Relaxed crystal structures

Zr2CN (R-3m), relaxed in r2SCAN:
{"group": "R-3m", "cell": {"a": 3.288, "c": 16.121}, "sites": [["Zr", "6c", 0, 0, 0.2509], ["C", "3a", 0, 0, 0], ["N", "3b", 0, 0, 0.5]]}

Mg2AlC (R-3m), relaxed in r2SCAN:
{"group": "R-3m", "cell": {"a": 3.34, "c": 40.163}, "sites": [["Mg", "6c", 0, 0, 0.0723], ["Mg", "6c", 0, 0, 0.198], ["Al", "6c", 0, 0, 0.3115], ["C", "6c", 0, 0, 0.3665]]}

Ta2CN (P-6m2), relaxed in r2SCAN:
{"group": "P-6m2", "cell": {"a": 2.99, "c": 5.732}, "sites": [["Ta", "2h", "1/3", "2/3", 0.2466], ["C", "1a", 0, 0, 0], ["N", "1b", 0, 0, 0.5]]}

Hf2CN (R-3m), relaxed in r2SCAN:
{"group": "R-3m", "cell": {"a": 3.241, "c": 15.884}, "sites": [["Hf", "6c", 0, 0, 0.2514], ["C", "3a", 0, 0, 0], ["N", "3b", 0, 0, 0.5]]}

Lu2CO (P4/mmm), relaxed in r2SCAN:
{"group": "P4/mmm", "cell": {"a": 3.403, "c": 4.776}, "sites": [["Lu", "1a", 0, 0, 0], ["Lu", "1d", 0.5, 0.5, 0.5], ["C", "1c", 0.5, 0.5, 0], ["O", "1b", 0, 0, 0.5]]}

Hf2CN (P4/mmm), relaxed in r2SCAN:
{"group": "P4/mmm", "cell": {"a": 3.241, "c": 4.577}, "sites": [["Hf", "1a", 0, 0, 0], ["Hf", "1d", 0.5, 0.5, 0.5], ["C", "1c", 0.5, 0.5, 0], ["N", "1b", 0, 0, 0.5]]}

Hf2CN (I41/amd), relaxed in r2SCAN:
{"group": "I4_1/amd", "origin": 2, "cell": {"a": 4.576, "c": 9.193}, "sites": [["Hf", "8e", 0, 0.25, 0.1221], ["C", "4a", 0, 0.75, 0.125], ["N", "4b", 0, 0.25, 0.375]]}

Hf2CO (P4/mmm), relaxed in r2SCAN:
{"group": "P4/mmm", "cell": {"a": 3.241, "c": 4.564}, "sites": [["Hf", "1a", 0, 0, 0], ["Hf", "1d", 0.5, 0.5, 0.5], ["C", "1c", 0.5, 0.5, 0], ["O", "1b", 0, 0, 0.5]]}

Lu2CN (R-3m), relaxed in r2SCAN:
{"group": "R-3m", "cell": {"a": 3.382, "c": 17.042}, "sites": [["Lu", "6c", 0, 0, 0.2471], ["C", "3a", 0, 0, 0], ["N", "3b", 0, 0, 0.5]]}

Al2SiC (R3m), relaxed in r2SCAN:
{"group": "R3m", "cell": {"a": 3.045, "c": 41.94}, "sites": [["C", "3a", 0, 0, 0], ["Si", "3a", 0, 0, 0.3473], ["C", "3a", 0, 0, 0.393], ["Si", "3a", 0, 0, 0.7412], ["Al", "3a", 0, 0, 0.8014], ["Al", "3a", 0, 0, 0.1849], ["Al", "3a", 0, 0, 0.5697], ["Al", "3a", 0, 0, 0.9525]]}
